Relaxed surfaces of Pr2Ti3O8Cl2 (Pbcn)

Miller indices refer to the conventional cell with roughly a = 14.8 Å, b = 11.7 Å, c = 5.0 Å. A slab's termination, or an adsorbate's site, needn't be the most stable one. Unless it was free, the lattice is the bulk crystal's, which may come from another functional.

A (110) slab (16 Cl, 64 O, 16 Pr and 24 Ti atoms), relaxed in r2SCAN:
120
Lattice="5.0505 0 0 0 18.8797 0 0 0 34.449" pbc="T T F"
Cl 2.256 0.487 7.574
Cl 0.269 9.927 7.574
Pr 2.779 8.817 8.526
Pr 4.796 18.257 8.526
O 1.472 7.001 8.737
O 1.053 16.441 8.737
Cl 4.791 2.077 9.462
Cl 2.785 11.517 9.462
O 4.318 8.348 10.178
O 3.258 17.788 10.178
O 4.698 5.482 10.293
Ti 0.751 7.016 10.325
O 2.877 14.922 10.293
Ti 1.774 16.456 10.325
O 1.784 8.813 10.71
O 0.742 18.253 10.71
Pr 2.288 1.296 10.834
Pr 0.238 10.736 10.834
O 2.244 6.381 11.508
O 0.282 15.821 11.508
O 2.892 3.551 11.715
O 4.684 12.991 11.715
Ti 3.808 5.154 11.799
Ti 3.768 14.594 11.799
Ti 3.25 8.25 11.878
Ti 4.326 17.689 11.878
O 3.738 0.402 12.436
O 4.764 7.048 12.385
O 3.838 9.842 12.436
O 2.812 16.488 12.385
O 1.219 1.829 12.817
O 1.306 11.268 12.817
O 0.335 4.612 12.938
O 2.19 14.052 12.938
Ti 1.889 3.394 13.425
Ti 0.636 12.834 13.425
Ti 1.252 6.49 13.456
O 2.19 8.074 13.526
Ti 1.274 15.93 13.456
O 0.335 17.514 13.526
O 2.847 5.242 13.748
O 4.729 14.682 13.748
Pr 4.92 0.887 14.479
O 3.388 2.839 14.53
Pr 2.656 10.327 14.479
O 4.188 12.279 14.53
Ti 4.41 4.488 14.827
Ti 3.166 13.928 14.827
O 0.392 6.185 15.036
O 2.133 15.625 15.036
O 0.865 3.285 15.094
O 1.66 12.725 15.094
Cl 2.423 0.117 15.577
Cl 0.102 9.557 15.577
O 3.8 4.708 16.49
O 3.776 14.148 16.49
Pr 2.414 2.878 17.005
Cl 2.439 7.82 16.965
Pr 0.111 12.318 17.005
Cl 0.086 17.26 16.965
Pr 4.94 6.562 17.444
Pr 2.636 16.002 17.444
Cl 4.964 1.62 17.484
Cl 2.611 11.06 17.484
O 1.275 4.732 17.959
O 1.251 14.172 17.959
Cl 4.949 9.323 18.872
Cl 2.627 18.762 18.872
O 2.917 3.255 19.413
O 3.391 6.155 19.355
O 4.658 12.695 19.413
O 4.185 15.595 19.355
Ti 1.885 4.952 19.622
Ti 0.641 14.391 19.622
O 0.863 6.601 19.919
O 1.662 16.041 19.919
Pr 2.394 8.553 19.97
Pr 0.131 17.993 19.97
O 0.322 4.198 20.701
O 2.203 13.637 20.701
O 4.716 1.366 20.923
O 2.86 10.806 20.923
Ti 3.777 2.95 20.993
Ti 4.414 6.046 21.024
Ti 3.799 12.39 20.993
Ti 3.162 15.485 21.024
O 2.86 4.828 21.511
O 4.716 14.268 21.511
O 3.744 7.611 21.632
O 3.832 17.051 21.632
O 1.213 9.038 22.013
O 1.313 18.478 22.013
O 2.238 2.392 22.064
O 0.287 11.832 22.064
Ti 0.725 1.19 22.571
Ti 1.801 10.63 22.571
Ti 1.283 4.286 22.65
O 0.366 5.889 22.734
Ti 1.242 13.725 22.65
O 2.159 15.329 22.734
O 4.769 3.059 22.941
O 2.807 12.498 22.941
Pr 4.813 8.144 23.615
Pr 2.763 17.584 23.615
O 4.309 0.627 23.74
O 3.267 10.067 23.74
Ti 3.276 2.424 24.124
Ti 4.3 11.864 24.124
O 2.173 3.957 24.156
O 0.352 13.397 24.156
O 1.793 1.092 24.271
O 0.732 10.532 24.271
Cl 2.265 7.363 24.987
Cl 0.26 16.803 24.987
O 3.998 2.438 25.712
O 3.578 11.878 25.712
Pr 0.254 0.623 25.923
Pr 2.271 10.062 25.923
Cl 4.781 8.953 26.875
Cl 2.795 18.393 26.875

A (010) slab (8 Cl, 32 O, 8 Pr and 12 Ti atoms), relaxed in r2SCAN:
60
Lattice="5.0505 0 0 0 14.8317 0 0 0 26.0733" pbc="T T F"
O 1.104 4.078 7.799
O 1.421 10.753 7.799
O 2.915 6.21 8.073
O 4.661 8.622 8.073
Cl 2.441 1.11 8.424
Cl 0.084 13.722 8.424
Pr 4.923 2.482 8.729
Pr 2.653 12.35 8.729
Ti 1.842 5.049 9.053
Ti 3.788 7.416 9.073
Ti 0.683 9.783 9.053
O 0.321 6.268 9.609
O 2.204 8.563 9.609
O 3.337 3.879 9.752
O 4.239 10.952 9.752
O 0.811 3.867 10.478
O 1.714 10.964 10.478
O 2.841 6.284 10.688
O 4.735 8.548 10.688
Ti 4.38 5.039 10.992
Ti 3.195 9.793 10.992
Cl 4.965 1.041 11.225
Ti 1.263 7.416 11.177
Cl 2.611 13.79 11.225
Pr 2.379 2.45 11.76
Pr 0.146 12.382 11.76
O 0.373 6.2 12.233
O 2.152 8.632 12.233
O 3.781 4.15 12.453
O 3.795 10.682 12.453
O 1.256 3.266 13.621
O 1.27 11.566 13.621
O 2.899 1.216 13.84
O 4.677 13.616 13.84
Pr 4.904 4.966 14.314
Pr 2.672 9.866 14.314
Cl 2.44 6.375 14.848
Cl 0.086 8.457 14.848
Ti 3.788 0 14.896
Ti 1.855 2.377 15.082
Ti 0.67 12.455 15.082
O 0.316 1.132 15.385
O 2.21 13.699 15.385
O 3.337 3.548 15.596
O 4.239 11.283 15.596
O 0.811 3.537 16.321
O 1.714 11.295 16.321
O 2.846 1.147 16.464
O 4.729 13.684 16.464
Ti 1.263 0 17.001
Ti 4.367 2.367 17.02
Ti 3.209 12.465 17.02
Pr 2.397 4.934 17.344
Pr 0.128 9.898 17.344
Cl 4.966 6.306 17.649
Cl 2.609 8.526 17.649
O 0.389 1.206 18
O 2.136 13.626 18
O 3.629 3.337 18.274
O 3.947 11.494 18.274
